Relaxed structures: Y4SnBi2

One point defect at a time was put into Y4SnBi2: Y interstitial; C interstitial. The perfect cell has 28 atoms. Its lattice was held, and the atoms relaxed.

Y4SnBi2 (I-42d), relaxed in r2SCAN:
{"group": "I-42d", "cell": {"a": 9.323, "c": 9.408}, "sites": [["Bi", "8d", 0.1201, 0.75, 0.625], ["Sn", "4a", 0, 0, 0], ["Y", "16e", 0.0704, 0.6816, 0.9514]]}

Y4SnBi2 (I-42d), relaxed in PBEsol:
{"group": "I-42d", "cell": {"a": 9.213, "c": 9.269}, "sites": [["Bi", "8d", 0.1212, 0.75, 0.625], ["Sn", "4a", 0, 0, 0], ["Y", "16e", 0.0712, 0.68, 0.9514]]}

Y4SnBi2 (I-42d), relaxed in r2SCAN+rVV10:
{"group": "I-42d", "cell": {"a": 9.285, "c": 9.357}, "sites": [["Bi", "8d", 0.1204, 0.75, 0.625], ["Sn", "4a", 0, 0, 0], ["Y", "16e", 0.0707, 0.6812, 0.9514]]}

A neutral Y interstitial in Y4SnBi2 (I-42d), 28-atom cell, relaxed in r2SCAN:
29
Lattice="0 9.3225 0 9.3225 0 0 0 0 -9.4076" pbc="T T T"
Sn 9.247 9.182 -9.391
Y 5.996 0.511 -8.944
Y 2.873 8.603 -8.846
Bi 3.512 2.289 -8.151
Y 8.078 2.289 -8.151
Bi 5.701 6.951 -8.151
Y 2.873 5.298 -7.455
Y 5.996 4.068 -7.357
Sn 9.247 4.719 -6.911
Y 8.646 7.719 -6.558
Y 0.944 1.664 -6.392
Bi 2.325 8.121 -5.771
Bi 6.968 1.003 -5.668
Y 3.986 1.658 -5.057
Y 5.312 7.559 -5.09
Sn 4.601 4.638 -4.573
Y 7.596 3.939 -4.281
Y 1.636 5.264 -4.154
Bi 1.101 2.289 -3.447
Bi 8.181 6.951 -3.447
Y 1.636 8.637 -2.739
Y 7.596 0.639 -2.613
Sn 4.601 9.263 -2.321
Y 3.986 2.921 -1.836
Y 5.312 6.342 -1.803
Bi 6.968 3.576 -1.225
Bi 2.325 5.78 -1.123
Y 0.944 2.915 -0.501
Y 8.646 6.182 -0.336

A neutral Y interstitial in Y4SnBi2 (I-42d), 28-atom cell, relaxed in PBEsol:
29
Lattice="0 9.2131 0 9.2131 0 0 0 0 -9.2686" pbc="T T T"
Sn 9.157 9.083 -9.244
Y 5.923 0.509 -8.82
Y 2.87 8.497 -8.713
Bi 3.458 2.262 -8.03
Y 7.977 2.262 -8.03
Bi 5.665 6.869 -8.03
Y 2.87 5.241 -7.348
Y 5.923 4.016 -7.24
Sn 9.157 4.655 -6.817
Y 8.537 7.62 -6.452
Y 0.915 1.6 -6.303
Bi 2.299 8.001 -5.687
Bi 6.88 0.991 -5.583
Y 3.924 1.62 -4.985
Y 5.252 7.471 -5.014
Sn 4.54 4.576 -4.496
Y 7.52 3.889 -4.222
Y 1.605 5.211 -4.085
Bi 1.088 2.262 -3.396
Bi 8.073 6.869 -3.396
Y 1.605 8.527 -2.707
Y 7.52 0.636 -2.57
Sn 4.54 9.162 -2.295
Y 3.924 2.905 -1.807
Y 5.252 6.267 -1.777
Bi 6.88 3.533 -1.209
Bi 2.299 5.737 -1.104
Y 0.915 2.925 -0.489
Y 8.537 6.117 -0.339

A neutral C interstitial in Y4SnBi2 (I-42d), 28-atom cell, relaxed in r2SCAN:
29
Lattice="0 9.3225 0 9.3225 0 0 0 0 -9.4076" pbc="T T T"
Sn 9.274 9.294 -9.368
Y 6.35 0.586 -8.795
Y 2.871 8.656 -8.78
Bi 3.568 2.382 -8.411
Bi 5.709 6.969 -8.073
Y 6.391 4.024 -7.519
Y 2.947 5.307 -7.453
Sn 9.32 4.694 -7.003
Y 0.735 1.729 -6.654
Y 8.589 7.639 -6.513
Bi 7.139 1.229 -5.928
Bi 2.234 8.215 -5.772
Y 4.075 1.852 -5.39
Y 5.193 7.983 -4.868
Sn 4.71 4.785 -4.72
Y 7.664 3.989 -4.207
Y 1.734 5.311 -4.183
C 5 0.8 -3.597
Bi 1.147 2.302 -3.584
Bi 8.148 6.976 -3.439
Y 7.313 0.63 -2.828
Y 1.625 8.668 -2.698
Y 4.155 2.563 -2.151
Y 5.312 6.018 -1.833
Sn 4.615 8.894 -1.823
Bi 7.029 3.406 -1.131
Bi 2.277 5.743 -1.117
Y 0.732 2.881 -0.559
Y 8.645 6.313 -0.366

A neutral C interstitial in Y4SnBi2 (I-42d), 28-atom cell, relaxed in PBEsol:
29
Lattice="0 9.2131 0 9.2131 0 0 0 0 -9.2686" pbc="T T T"
Sn 9.164 9.181 -9.238
Y 6.266 0.591 -8.652
Y 2.848 8.543 -8.645
Bi 3.525 2.356 -8.313
Bi 5.643 6.888 -7.954
Y 6.293 3.965 -7.396
Y 2.919 5.249 -7.341
Sn 9.206 4.627 -6.896
Y 0.714 1.68 -6.566
Y 8.481 7.558 -6.421
Bi 7.035 1.218 -5.818
Bi 2.211 8.106 -5.683
Y 3.973 1.825 -5.324
Y 5.16 7.896 -4.815
Sn 4.645 4.735 -4.654
Y 7.567 3.929 -4.131
Y 1.684 5.245 -4.119
C 5.002 0.813 -3.57
Bi 1.13 2.262 -3.528
Bi 8.044 6.887 -3.391
Y 7.287 0.624 -2.759
Y 1.599 8.553 -2.662
Y 4.118 2.57 -2.133
Y 5.255 5.949 -1.797
Sn 4.567 8.805 -1.806
Bi 6.954 3.361 -1.098
Bi 2.257 5.688 -1.103
Y 0.729 2.868 -0.534
Y 8.529 6.221 -0.365

A neutral C interstitial in Y4SnBi2 (I-42d), 28-atom cell, relaxed in r2SCAN+rVV10:
29
Lattice="0 9.2847 0 9.2847 0 0 0 0 -9.3572" pbc="T T T"
Sn 9.236 9.255 -9.321
Y 6.32 0.587 -8.744
Y 2.863 8.617 -8.73
Bi 3.552 2.374 -8.373
Bi 5.686 6.941 -8.031
Y 6.358 4.005 -7.475
Y 2.937 5.287 -7.414
Sn 9.281 4.672 -6.965
Y 0.731 1.715 -6.619
Y 8.552 7.611 -6.479
Bi 7.107 1.225 -5.891
Bi 2.226 8.18 -5.74
Y 4.043 1.843 -5.368
Y 5.18 7.949 -4.852
Sn 4.689 4.767 -4.695
Y 7.632 3.968 -4.179
Y 1.719 5.289 -4.161
C 4.996 0.804 -3.583
Bi 1.142 2.289 -3.563
Bi 8.112 6.945 -3.421
Y 7.303 0.628 -2.806
Y 1.618 8.628 -2.686
Y 4.138 2.567 -2.141
Y 5.29 5.995 -1.818
Sn 4.598 8.862 -1.817
Bi 7.002 3.39 -1.12
Bi 2.268 5.721 -1.112
Y 0.73 2.874 -0.552
Y 8.604 6.283 -0.365
